Relaxed structures from a DFT study of these cases:
- tetrakis(dimethylamido)hafnium adsorbed on a full inhibitor layer of trimethoxy(propyl)silane (bound by Si(nPr)(OMe)3 → SiC5H13O2* + CH3O*; 1.3 per nm²) on bare C54-TiSi2(001)
- the reaction Hf(NMe2)4 → C8H23HfN4* + H* (by C-H scission; Hf(NMe2)4 = tetrakis(dimethylamido)hafnium) at a full inhibitor layer of trimethoxy(propyl)silane (bound by Si(nPr)(OMe)3 → SiC5H13O2* + CH3O*; 1.3 per nm²) on bare C54-TiSi2(001)
- the reaction [CH3O]* + Hf(NMe2)4 → NMe2* + [CH3O]Hf(NMe2)3 (Hf(NMe2)4 = tetrakis(dimethylamido)hafnium) at a full inhibitor layer of trimethoxy(propyl)silane (bound by Si(nPr)(OMe)3 → SiC5H13O2* + CH3O*; 1.3 per nm²) on bare C54-TiSi2(001)
- the reaction Hf(NMe2)4 → Hf(NMe2)3* + NMe2* (Hf(NMe2)4 = tetrakis(dimethylamido)hafnium) at a full inhibitor layer of trimethoxy(propyl)silane (bound by Si(nPr)(OMe)3 → SiC5H13O2* + CH3O*; 1.3 per nm²) on bare C54-TiSi2(001)
- tetrakis(dimethylamido)hafnium adsorbed on a full inhibitor layer of trimethoxy(propyl)silane (bound by Si(nPr)(OMe)3 → SiC5H13O2* + CH3O*; 1.3 per nm²), less one molecule per cell, on bare C54-TiSi2(001)
- the reaction Hf(NMe2)4 → Hf(NMe2)3* + NMe2* (Hf(NMe2)4 = tetrakis(dimethylamido)hafnium) at a full inhibitor layer of trimethoxy(propyl)silane (bound by Si(nPr)(OMe)3 → SiC5H13O2* + CH3O*; 1.3 per nm²), less one molecule per cell, on bare C54-TiSi2(001)

They can include metastable forms and reference structures, such as a clean host or a free molecule. Learned potentials proposed many of the starting structures, and made any amorphous part.

A slab (C12H32O6Si66Ti32), relaxed in r2SCAN+rVV10 with the first 48 atoms held:
148
Lattice="12.5473 0 0 -1.763 12.492 0 0 0 25" pbc="T T F"
Si 4.962 0.254 6
Ti 2.242 0.781 6
Si 12.07 1.307 6
Si 9.447 1.816 6
Ti 6.727 2.342 6
Si 4.008 2.869 6
Si 1.384 3.377 6
Ti 11.212 3.904 6
Si 8.493 4.43 6
Si 5.869 4.939 6
Ti 3.15 5.465 6
Si 0.43 5.992 6
Si 10.354 6.5 6
Ti 7.634 7.027 6
Si 4.915 7.553 6
Si 2.292 8.062 6
Ti -0.428 8.588 6
Si 9.4 9.115 6
Si 6.776 9.623 6
Ti 4.057 10.15 6
Si 1.338 10.676 6
Si -1.286 11.184 6
Ti 8.542 11.711 6
Si 5.822 12.238 6
Ti 0 0 8.127
Si 9.828 0.527 8.127
Si 7.204 1.035 8.127
Ti 4.485 1.562 8.127
Si 1.765 2.088 8.127
Si 11.689 2.596 8.127
Ti 8.97 3.123 8.127
Si 6.25 3.65 8.127
Si 3.627 4.158 8.127
Ti 0.907 4.684 8.127
Si 10.735 5.211 8.127
Si 8.112 5.719 8.127
Ti 5.392 6.246 8.127
Si 2.673 6.773 8.127
Si 0.049 7.281 8.127
Ti 9.877 7.808 8.127
Si 7.158 8.334 8.127
Si 4.534 8.842 8.127
Ti 1.815 9.369 8.127
Si -0.905 9.896 8.127
Si 9.019 10.404 8.127
Ti 6.299 10.931 8.127
Si 3.58 11.457 8.127
Si 0.956 11.965 8.127
Si 9.849 4.24 10.226
Si 0.923 8.32 10.248
Si 10.808 8.811 10.248
Ti 8.102 9.38 10.238
Si 9.871 11.422 10.238
Ti 6.278 0.001 10.255
Si 3.545 0.545 10.332
Si 0.953 1.064 10.295
Ti 10.758 1.539 10.348
Si 8.069 2.074 10.271
Si 5.43 2.557 10.275
Ti 2.726 3.122 10.251
Si -0.021 3.643 10.3
Ti 7.159 4.702 10.284
Si 4.479 5.2 10.275
Si 1.858 5.672 10.296
Ti -0.861 6.241 10.27
Si 8.927 6.795 10.323
Si 6.327 7.319 10.296
Si 5.357 9.92 10.319
Si 2.731 10.443 10.268
Ti 0.013 10.942 10.3
Si 7.234 11.945 10.323
Ti 3.598 7.785 10.353
Si 10.269 3.104 12.232
Si 7.677 3.286 12.324
Si 11.095 7.593 12.337
Si 3.074 9.254 12.323
Si 0.492 9.47 12.321
Si 5.779 1.304 12.377
Ti 4.982 3.865 12.389
Si -0.314 4.902 12.384
Si 6.595 6.075 12.359
Ti 1.32 7.005 12.394
Si 8.5 8.146 12.428
Ti 10.37 10.105 12.354
Si 7.682 10.619 12.425
Si 5.053 11.245 12.426
Si -0.545 12.335 12.372
Si 11.209 0.027 12.458
Ti 8.557 0.836 12.521
Si 3.104 1.908 12.462
Ti 0.408 2.371 12.533
Si 2.306 4.343 12.47
Ti 5.86 8.65 12.537
Ti 9.384 5.49 12.605
Si 3.989 6.374 12.561
Ti 2.244 11.719 12.625
O 9.288 5.571 14.439
H 1.214 7.775 14.39
O 1.968 11.708 14.424
Si 10.998 0.812 14.579
O 9.341 1.219 14.611
O 12.024 2.176 14.579
O 5.418 8.392 14.6
Si 4.29 7.108 14.749
H 1.596 6.122 14.989
H 10.642 10.723 15.147
H 8.781 3.105 15.279
H 11.315 3.978 15.331
C 1.498 7.175 15.282
H 8.928 10.43 15.382
H 2.182 0.073 15.457
H 9.117 7.339 15.472
H 6.013 10.166 15.451
H 7.631 1.781 15.605
C 8.685 2.058 15.58
C 12.042 3.202 15.589
H 0.495 3.632 15.615
O 5.062 5.925 15.611
H 7.754 6.208 15.645
C 8.847 6.274 15.553
C 1.168 11.763 15.551
H 2.798 8.842 15.724
C 5.968 9.108 15.713
H 0.629 10.814 15.692
H -0.588 6.949 15.823
C 2.836 7.747 15.776
H 6.973 8.733 15.92
C 9.819 10.842 15.87
C 9.619 12.341 16.149
C 0.341 7.326 16.259
H 1.771 11.955 16.447
H 9.303 5.873 16.469
H 0.193 8.376 16.522
H 12.292 0.255 16.606
H 9.13 1.902 16.566
H 11.805 2.764 16.563
H 5.332 8.976 16.592
H 2.973 7.487 16.833
H 10.282 8.984 16.898
H 8.815 12.466 16.885
C 4.913 5.587 16.974
C 10.138 10.043 17.126
H 5.657 4.827 17.215
H 3.919 5.174 17.177
H 0.54 6.775 17.183
H 5.074 6.449 17.631
H 11.051 10.411 17.602
H 9.328 10.125 17.856

A slab (C20H56HfN4O6Si66Ti32), relaxed in r2SCAN+rVV10 with the first 48 atoms held:
185
Lattice="12.5473 0 0 -1.763 12.492 0 0 0 30" pbc="T T F"
Si 4.962 0.254 6
Ti 2.242 0.781 6
Si 12.07 1.307 6
Si 9.447 1.816 6
Ti 6.727 2.342 6
Si 4.008 2.869 6
Si 1.384 3.377 6
Ti 11.212 3.904 6
Si 8.493 4.43 6
Si 5.869 4.939 6
Ti 3.15 5.465 6
Si 0.43 5.992 6
Si 10.354 6.5 6
Ti 7.634 7.027 6
Si 4.915 7.553 6
Si 2.292 8.062 6
Ti -0.428 8.588 6
Si 9.4 9.115 6
Si 6.776 9.623 6
Ti 4.057 10.15 6
Si 1.338 10.676 6
Si -1.286 11.184 6
Ti 8.542 11.711 6
Si 5.822 12.238 6
Ti 0 0 8.127
Si 9.828 0.527 8.127
Si 7.204 1.035 8.127
Ti 4.485 1.562 8.127
Si 1.765 2.088 8.127
Si 11.689 2.596 8.127
Ti 8.97 3.123 8.127
Si 6.25 3.65 8.127
Si 3.627 4.158 8.127
Ti 0.907 4.684 8.127
Si 10.735 5.211 8.127
Si 8.112 5.719 8.127
Ti 5.392 6.246 8.127
Si 2.673 6.773 8.127
Si 0.049 7.281 8.127
Ti 9.877 7.808 8.127
Si 7.158 8.334 8.127
Si 4.534 8.842 8.127
Ti 1.815 9.369 8.127
Si -0.905 9.896 8.127
Si 9.019 10.404 8.127
Ti 6.299 10.931 8.127
Si 3.58 11.457 8.127
Si 0.956 11.965 8.127
Si 8.087 2.063 10.22
Si 0.911 8.311 10.219
Ti 8.108 9.382 10.246
Si 3.547 0.505 10.309
Si 0.932 1.06 10.301
Ti 10.753 1.553 10.331
Si 5.405 2.568 10.268
Ti 2.724 3.114 10.279
Si -0.019 3.641 10.279
Si 9.878 4.187 10.268
Ti 7.161 4.711 10.257
Si 4.469 5.22 10.25
Si 1.827 5.702 10.266
Ti 11.659 6.261 10.271
Si 8.934 6.793 10.332
Si 6.326 7.316 10.283
Ti 3.593 7.78 10.344
Si 10.786 8.849 10.268
Si 5.381 9.879 10.277
Si 2.718 10.424 10.281
Ti 0.001 10.944 10.283
Si 9.863 11.473 10.284
Si 7.251 11.934 10.282
Ti 6.283 0.02 10.399
Si 7.54 3.224 12.232
Si 0.409 9.445 12.248
Si 10.157 2.969 12.325
Ti 4.921 3.897 12.321
Si -0.403 4.873 12.332
Si 6.605 6.058 12.322
Si 3.02 9.205 12.322
Ti 8.489 0.786 12.354
Si 3.233 1.743 12.396
Si 2.242 4.495 12.375
Ti 1.28 7.01 12.386
Si 11.043 7.623 12.354
Si 8.473 8.145 12.432
Ti 10.314 10.163 12.417
Si 7.667 10.673 12.426
Si 5.029 11.011 12.366
Si -0.557 12.32 12.375
Ti 0.49 2.405 12.51
Si 3.932 6.331 12.543
Ti 5.844 8.586 12.517
Si 11.152 0.314 12.622
Ti 9.386 5.47 12.606
Ti 2.237 11.67 12.574
Si 5.697 1.408 12.679
H 8.135 1.833 14.175
H 7.821 0.029 14.415
O 9.215 5.568 14.433
H 1.338 7.876 14.443
H 0.633 10.465 14.488
H 9.663 10.693 14.519
N 6.112 1.284 14.618
O 0.15 2.354 14.605
H 1.409 6.096 14.646
O 5.28 8.228 14.589
C 7.557 1.055 14.723
O 2.406 11.531 14.702
Si 11.34 1.288 14.779
H 6.555 3.377 14.791
Si 4.267 6.852 14.757
H 11.076 9.638 14.939
H 4.849 2.941 15.039
H 3.063 1.496 15.216
C 5.879 2.617 15.212
H -0.52 4.229 15.196
C 1.433 7.057 15.185
C 1.453 10.582 15.202
O 10.136 2.28 15.321
H 1.238 3.949 15.289
C 10.35 10.365 15.323
H -0.744 11.947 15.317
H 6.75 9.395 15.412
H 1.931 9.617 15.355
C 0.257 3.505 15.456
O 5.197 5.731 15.547
C 8.75 6.338 15.493
H 7.657 6.429 15.453
H -0.703 6.963 15.549
H 9.177 7.351 15.458
H 7.896 1.176 15.745
C 5.783 8.977 15.693
C 2.787 7.205 15.895
H 5.084 9.786 15.933
H 9.704 9.83 16.026
C -1.534 11.571 15.971
C 0.223 7.129 16.106
H 1.018 10.927 16.136
H 6.676 11.518 16.246
C 11.79 0.207 16.259
C 2.855 1.779 16.254
H 6.057 2.593 16.296
H 2.963 2.874 16.321
H 1.803 1.537 16.448
H 2.859 8.195 16.361
Hf 3.345 12.337 16.425
H 0.16 3.205 16.503
H 9.029 5.882 16.454
C 9.885 2.86 16.581
H 10.233 3.895 16.595
H 0.16 8.107 16.594
H 5.905 8.335 16.57
H 2.817 6.488 16.726
H 9.108 12.29 16.69
H 8.803 2.866 16.755
C 5.253 5.441 16.928
H 0.292 6.372 16.894
H -1.048 11.246 16.898
H 12.201 0.881 17.023
N 3.718 1.092 17.191
H 4.55 4.641 17.186
H 6.265 5.101 17.166
C 6.503 11.934 17.239
H 9.031 0.212 17.412
H 10.364 2.307 17.398
N 5.178 12.484 17.381
H 5.027 6.312 17.553
N 2.898 10.868 17.858
H 6.7 11.136 17.976
H 1.199 9.596 18.082
H 0.851 11.337 18.065
H 4.856 10.179 18.211
H 3.612 8.928 18.353
C 1.576 10.587 18.384
C 3.835 9.994 18.535
C 3.349 1.396 18.554
C 6.829 0.596 18.698
H 2.267 1.259 18.703
H 5.864 1.086 18.836
H 7.602 1.367 18.841
H 3.579 2.44 18.818
H 3.864 0.74 19.255
H 1.59 10.593 19.485
H 5.185 12.35 19.507
H 3.793 10.133 19.627

A slab (C13H35NO5Si66Ti32), relaxed in r2SCAN+rVV10 with the first 48 atoms held:
152
Lattice="12.5473 0 0 -1.763 12.492 0 0 0 30" pbc="T T F"
Si 4.962 0.254 6
Ti 2.242 0.781 6
Si 12.07 1.307 6
Si 9.447 1.816 6
Ti 6.727 2.342 6
Si 4.008 2.869 6
Si 1.384 3.377 6
Ti 11.212 3.904 6
Si 8.493 4.43 6
Si 5.869 4.939 6
Ti 3.15 5.465 6
Si 0.43 5.992 6
Si 10.354 6.5 6
Ti 7.634 7.027 6
Si 4.915 7.553 6
Si 2.292 8.062 6
Ti -0.428 8.588 6
Si 9.4 9.115 6
Si 6.776 9.623 6
Ti 4.057 10.15 6
Si 1.338 10.676 6
Si -1.286 11.184 6
Ti 8.542 11.711 6
Si 5.822 12.238 6
Ti 0 0 8.127
Si 9.828 0.527 8.127
Si 7.204 1.035 8.127
Ti 4.485 1.562 8.127
Si 1.765 2.088 8.127
Si 11.689 2.596 8.127
Ti 8.97 3.123 8.127
Si 6.25 3.65 8.127
Si 3.627 4.158 8.127
Ti 0.907 4.684 8.127
Si 10.735 5.211 8.127
Si 8.112 5.719 8.127
Ti 5.392 6.246 8.127
Si 2.673 6.773 8.127
Si 0.049 7.281 8.127
Ti 9.877 7.808 8.127
Si 7.158 8.334 8.127
Si 4.534 8.842 8.127
Ti 1.815 9.369 8.127
Si -0.905 9.896 8.127
Si 9.019 10.404 8.127
Ti 6.299 10.931 8.127
Si 3.58 11.457 8.127
Si 0.956 11.965 8.127
Ti 2.7 3.143 10.227
Si 9.85 4.234 10.226
Ti 8.101 9.375 10.244
Si 5.391 9.858 10.241
Ti 0.005 10.941 10.247
Si 3.522 0.548 10.29
Si 0.947 1.03 10.34
Si 8.069 2.066 10.27
Si 5.408 2.591 10.277
Si -0.027 3.657 10.305
Ti 7.157 4.696 10.288
Si 4.459 5.21 10.265
Si 1.836 5.706 10.306
Ti -0.865 6.249 10.256
Si 8.943 6.783 10.316
Si 6.321 7.312 10.272
Si 0.884 8.362 10.281
Si 10.817 8.813 10.26
Si 2.73 10.424 10.271
Si 9.873 11.398 10.25
Si 7.237 11.941 10.305
Ti 6.257 0.033 10.383
Ti 10.764 1.532 10.356
Ti 3.59 7.79 10.357
Si 10.256 3.099 12.231
Si 3.113 1.9 12.338
Si 7.645 3.23 12.323
Si 6.604 6.092 12.311
Si 11.108 7.547 12.344
Si 5.133 11.041 12.273
Ti 4.947 3.897 12.381
Si 2.258 4.366 12.444
Si -0.36 4.931 12.39
Ti 1.28 7.048 12.43
Si 8.522 8.094 12.396
Si 3.075 9.262 12.356
Si 0.517 9.681 12.375
Ti 10.373 10.08 12.404
Si 7.719 10.682 12.415
Si 11.32 0.045 12.461
Ti 8.627 0.842 12.469
Ti 0.413 2.381 12.53
Si 3.952 6.374 12.534
Ti 5.885 8.609 12.505
Ti 2.288 11.735 12.488
Si -0.405 12.179 12.451
Si 5.619 1.373 12.648
Ti 9.371 5.477 12.598
N 5.087 0.347 14.222
O 9.22 5.524 14.437
H 1.206 7.915 14.438
H 5.166 11.788 14.469
Si 10.997 0.837 14.582
O 9.342 1.256 14.6
O 12.046 2.191 14.58
O 5.48 8.275 14.6
H 9.756 10.389 14.582
H 3.416 1.582 14.697
H 6.205 4.534 14.704
Si 4.282 7.051 14.724
H 4.461 4.047 14.753
H 1.58 6.209 14.874
H -1.244 9.636 15.116
C 4.302 12.121 15.051
C 4.165 0.962 15.191
H 9.015 3.218 15.223
H 11.376 4.051 15.219
C 5.283 4.549 15.303
C 1.506 7.236 15.265
H 9.109 7.318 15.435
H 6.841 9.592 15.381
C 10.427 10.199 15.442
H 7.674 2.083 15.476
C 8.757 2.197 15.52
C 12.063 3.264 15.541
C 8.834 6.259 15.549
H 3.844 11.232 15.503
H -0.953 12.001 15.547
H 0.53 3.662 15.583
O 4.924 5.857 15.684
H 7.745 6.21 15.694
C 6.084 8.895 15.742
H 3.642 0.18 15.754
H -0.566 6.973 15.848
C 2.869 7.735 15.772
H 2.868 8.831 15.777
H 6.434 0.271 15.862
H 4.715 1.586 15.909
H 9.837 9.558 16.104
C 10.791 11.517 16.113
H 5.456 3.961 16.208
C 9.575 12.456 16.214
C 0.383 7.286 16.293
H 5.326 9.435 16.317
H 6.551 8.135 16.371
H 9.106 1.984 16.535
H 11.775 2.888 16.526
H 9.319 5.873 16.457
H 8.688 11.89 16.521
H 0.26 8.298 16.684
H 3.022 7.405 16.807
H 11.502 0.72 16.992
H 0.606 6.627 17.136
H -1.353 11.311 17.11

A molecule (C7H21HfN3O), relaxed in r2SCAN+rVV10:
33
C7H21HfN3O
C -0.97 -0.329 -3.469
O -0.578 -0.218 -2.139
H -1.983 0.065 -3.611
H -0.965 -1.376 -3.791
H -0.293 0.231 -4.123
Hf -0.071 -0.035 -0.283
C -1.306 -2.635 0.483
N -0.129 -1.815 0.689
C 0.852 -2.471 1.523
H -1.819 -2.856 1.431
H -2.028 -2.125 -0.166
H -1.062 -3.597 0.008
H 1.731 -1.837 1.644
H 1.178 -3.43 1.093
H 0.449 -2.688 2.524
C 2.84 0.107 -0.919
N 1.81 0.703 -0.091
C 2.314 1.808 0.691
H 2.433 -0.717 -1.516
H 3.661 -0.304 -0.313
H 3.279 0.834 -1.619
H 1.513 2.248 1.287
H 3.11 1.486 1.379
H 2.74 2.598 0.053
C -1.582 2.496 0.076
N -1.31 1.223 0.713
C -2.059 1.054 1.937
H -1.015 2.593 -0.857
H -2.647 2.615 -0.174
H -1.298 3.342 0.719
H -1.841 0.083 2.384
H -1.807 1.831 2.675
H -3.144 1.116 1.764

A slab (C14H40HfN4O3Si65Ti32), relaxed in r2SCAN+rVV10 with the first 48 atoms held:
159
Lattice="12.5473 0 0 -1.763 12.492 0 0 0 25" pbc="T T F"
Si 4.962 0.254 6
Ti 2.242 0.781 6
Si 12.07 1.307 6
Si 9.447 1.816 6
Ti 6.727 2.342 6
Si 4.008 2.869 6
Si 1.384 3.377 6
Ti 11.212 3.904 6
Si 8.493 4.43 6
Si 5.869 4.939 6
Ti 3.15 5.465 6
Si 0.43 5.992 6
Si 10.354 6.5 6
Ti 7.634 7.027 6
Si 4.915 7.553 6
Si 2.292 8.062 6
Ti -0.428 8.588 6
Si 9.4 9.115 6
Si 6.776 9.623 6
Ti 4.057 10.15 6
Si 1.338 10.676 6
Si -1.286 11.184 6
Ti 8.542 11.711 6
Si 5.822 12.238 6
Ti 0 0 8.127
Si 9.828 0.527 8.127
Si 7.204 1.035 8.127
Ti 4.485 1.562 8.127
Si 1.765 2.088 8.127
Si 11.689 2.596 8.127
Ti 8.97 3.123 8.127
Si 6.25 3.65 8.127
Si 3.627 4.158 8.127
Ti 0.907 4.684 8.127
Si 10.735 5.211 8.127
Si 8.112 5.719 8.127
Ti 5.392 6.246 8.127
Si 2.673 6.773 8.127
Si 0.049 7.281 8.127
Ti 9.877 7.808 8.127
Si 7.158 8.334 8.127
Si 4.534 8.842 8.127
Ti 1.815 9.369 8.127
Si -0.905 9.896 8.127
Si 9.019 10.404 8.127
Ti 6.299 10.931 8.127
Si 3.58 11.457 8.127
Si 0.956 11.965 8.127
Si 9.875 4.196 10.204
Ti -0.877 6.242 10.24
Si 8.929 6.761 10.234
Si 0.92 8.301 10.248
Si 9.879 11.417 10.24
Ti 6.27 0.005 10.258
Si 3.57 0.518 10.305
Si 0.944 1.064 10.278
Si 8.032 2.114 10.29
Si 5.404 2.606 10.317
Ti 2.702 3.127 10.268
Si -0.013 3.672 10.299
Ti 7.168 4.698 10.283
Si 4.464 5.208 10.347
Si 1.85 5.722 10.252
Ti 3.611 7.806 10.256
Si 10.828 8.783 10.262
Ti 8.106 9.363 10.311
Si 5.363 9.899 10.312
Si 2.731 10.409 10.291
Ti 0.008 10.927 10.311
Si 7.207 11.995 10.278
Ti 10.775 1.547 10.364
Si 6.317 7.282 10.373
Si 10.247 3.089 12.247
Si 2.134 4.498 12.317
Si 8.713 7.914 12.333
Si 3.123 9.147 12.341
Si 0.536 9.444 12.324
Ti 10.394 10.098 12.334
Si 7.599 10.825 12.344
Si 5.821 1.317 12.399
Si 3.174 1.747 12.383
Si 7.664 3.362 12.363
Si -0.436 4.999 12.409
Ti 9.442 5.467 12.371
Si 4.042 6.563 12.412
Ti 1.361 7.007 12.43
Si 11.236 7.49 12.431
Si 5.014 11.215 12.393
Si -0.513 12.375 12.354
Si 11.264 0.036 12.469
Ti 8.518 0.837 12.513
Ti 0.406 2.381 12.491
Si 6.731 5.953 12.511
Ti 4.901 3.903 12.631
Ti 5.802 8.617 12.611
Ti 2.278 11.697 12.621
O 2.171 11.648 14.426
H 1.965 6.139 14.497
H 9.799 10.376 14.455
Si 11.035 0.797 14.594
O 9.376 1.169 14.643
O 12.055 2.173 14.586
N 5.822 8.608 14.731
N 4.726 4.047 14.765
Hf 5.241 6.321 14.89
H 7.934 8.402 14.856
H -1.147 9.622 14.852
H 6.737 3.464 15.044
H 2.621 4.227 14.95
H 8.527 6.334 15.001
H 3.825 9.268 15.067
H 5.049 10.544 15.138
H 5.561 2.138 15.175
H 11.527 4.067 15.24
H 1.699 7.77 15.226
H 7.327 10.029 15.189
H 3.245 2.606 15.26
C 7.119 8.956 15.323
C 10.531 10.148 15.256
C 5.744 3.199 15.401
C 3.451 3.68 15.393
C 2.078 6.747 15.412
C 4.843 9.492 15.386
H -0.862 11.96 15.389
C 12.075 3.191 15.6
H 7.635 1.227 15.735
C 8.659 1.589 15.812
H 0.564 3.469 15.794
N 3.452 6.745 15.849
C 2.172 11.793 15.799
H 8.656 2.68 15.867
H 9.999 9.458 15.916
C 8.256 6.017 16.013
C 10.914 11.441 15.968
H 3.321 0.16 16.101
H 8.7 5.02 16.185
N 6.824 5.985 16.181
H 1.402 6.287 16.152
H 3.192 11.954 16.173
C 9.695 12.362 16.176
H 1.767 10.894 16.285
H 7.13 8.734 16.401
H 11.619 2.82 16.522
H 5.724 3.313 16.493
H 3.471 3.898 16.473
H 4.904 9.393 16.478
H 8.836 11.766 16.507
H 9.125 1.174 16.709
H 8.747 6.708 16.719
H -1.179 11.193 16.932
H 11.661 0.59 16.978
C 3.518 7.243 17.211
H 3.015 8.217 17.309
C 6.5 5.573 17.532
H 4.552 7.389 17.536
H 5.428 5.38 17.649
H 7.021 4.641 17.804
H 3.035 6.553 17.923
H 6.785 6.332 18.28

A slab (C14H40HfN4O3Si65Ti32), relaxed in r2SCAN+rVV10 with the first 48 atoms held:
159
Lattice="12.5473 0 0 -1.763 12.492 0 0 0 25" pbc="T T F"
Si 4.962 0.254 6
Ti 2.242 0.781 6
Si 12.07 1.307 6
Si 9.447 1.816 6
Ti 6.727 2.342 6
Si 4.008 2.869 6
Si 1.384 3.377 6
Ti 11.212 3.904 6
Si 8.493 4.43 6
Si 5.869 4.939 6
Ti 3.15 5.465 6
Si 0.43 5.992 6
Si 10.354 6.5 6
Ti 7.634 7.027 6
Si 4.915 7.553 6
Si 2.292 8.062 6
Ti -0.428 8.588 6
Si 9.4 9.115 6
Si 6.776 9.623 6
Ti 4.057 10.15 6
Si 1.338 10.676 6
Si -1.286 11.184 6
Ti 8.542 11.711 6
Si 5.822 12.238 6
Ti 0 0 8.127
Si 9.828 0.527 8.127
Si 7.204 1.035 8.127
Ti 4.485 1.562 8.127
Si 1.765 2.088 8.127
Si 11.689 2.596 8.127
Ti 8.97 3.123 8.127
Si 6.25 3.65 8.127
Si 3.627 4.158 8.127
Ti 0.907 4.684 8.127
Si 10.735 5.211 8.127
Si 8.112 5.719 8.127
Ti 5.392 6.246 8.127
Si 2.673 6.773 8.127
Si 0.049 7.281 8.127
Ti 9.877 7.808 8.127
Si 7.158 8.334 8.127
Si 4.534 8.842 8.127
Ti 1.815 9.369 8.127
Si -0.905 9.896 8.127
Si 9.019 10.404 8.127
Ti 6.299 10.931 8.127
Si 3.58 11.457 8.127
Si 0.956 11.965 8.127
Si 9.878 4.195 10.2
Ti -0.877 6.239 10.242
Si 8.929 6.762 10.233
Si 0.923 8.294 10.25
Si 9.878 11.417 10.239
Ti 6.268 0.007 10.258
Si 3.569 0.522 10.316
Si 0.948 1.065 10.275
Si 8.028 2.113 10.29
Si 5.406 2.603 10.326
Ti 2.704 3.125 10.257
Si -0.01 3.669 10.3
Ti 7.17 4.699 10.286
Si 4.464 5.201 10.344
Si 1.857 5.711 10.262
Ti 3.611 7.806 10.257
Si 10.829 8.78 10.262
Ti 8.106 9.362 10.308
Si 5.361 9.907 10.318
Si 2.731 10.413 10.288
Ti 0.008 10.924 10.313
Si 7.208 11.995 10.281
Ti 10.777 1.546 10.359
Si 6.317 7.281 10.374
Si 10.242 3.088 12.243
Si 2.141 4.46 12.33
Si 8.713 7.914 12.332
Si 3.122 9.155 12.339
Si 0.539 9.433 12.325
Ti 10.395 10.1 12.33
Si 7.6 10.817 12.344
Si -0.515 12.376 12.35
Si 5.817 1.305 12.412
Si 3.154 1.773 12.395
Si 7.665 3.36 12.364
Si -0.426 4.995 12.41
Ti 9.444 5.466 12.368
Si 4.053 6.554 12.406
Ti 1.369 6.996 12.438
Si 11.24 7.496 12.429
Si 5.011 11.241 12.401
Si 11.26 0.034 12.465
Ti 8.518 0.836 12.52
Ti 0.408 2.375 12.49
Si 6.737 5.964 12.516
Ti 4.9 3.904 12.638
Ti 5.799 8.622 12.611
Ti 2.267 11.694 12.627
O 2.146 11.651 14.436
H 1.972 6.132 14.486
H 9.825 10.387 14.465
Si 11.048 0.798 14.591
O 9.389 1.169 14.644
O 12.066 2.174 14.568
N 5.827 8.621 14.728
N 4.741 4.062 14.771
Hf 5.251 6.335 14.89
H 7.938 8.417 14.854
H -1.125 9.633 14.867
H 6.758 3.495 15.038
H 2.634 4.227 14.983
H 8.537 6.359 14.988
H 3.829 9.275 15.065
H 5.595 2.16 15.179
H -0.271 4.11 15.234
H 1.713 7.786 15.172
H 7.331 10.043 15.191
H 5.051 10.552 15.153
H 3.278 2.617 15.299
C 7.123 8.969 15.321
C 10.556 10.165 15.269
C 5.77 3.222 15.402
C 3.475 3.693 15.42
C 2.083 6.764 15.385
C 4.845 9.497 15.388
H -0.836 11.978 15.38
C -0.293 3.101 15.65
H 7.66 1.247 15.752
C 8.682 1.622 15.806
H 8.666 2.713 15.822
N 3.453 6.758 15.835
C 2.284 11.916 15.784
H 10.022 9.483 15.935
C 8.271 6.038 16
C -1.604 11.463 15.969
H 3.313 12.224 16.019
H 3.371 0.232 16.096
H 1.397 6.328 16.13
H 0.652 2.886 16.153
H 8.717 5.042 16.166
N 6.84 6.005 16.18
C 9.725 12.383 16.18
H 11.432 3.028 16.366
H 7.132 8.743 16.398
H 2.05 11.023 16.381
H 5.757 3.337 16.494
H 3.508 3.921 16.497
H 4.905 9.387 16.479
H 8.871 11.79 16.528
H 9.162 1.242 16.711
H 8.765 6.727 16.706
H -1.142 11.222 16.931
H 11.697 0.624 16.969
C 3.505 7.252 17.199
H 3.006 8.228 17.296
C 6.531 5.598 17.536
H 4.535 7.391 17.539
H 5.461 5.403 17.667
H 7.058 4.668 17.806
H 3.011 6.562 17.904
H 6.824 6.359 18.277
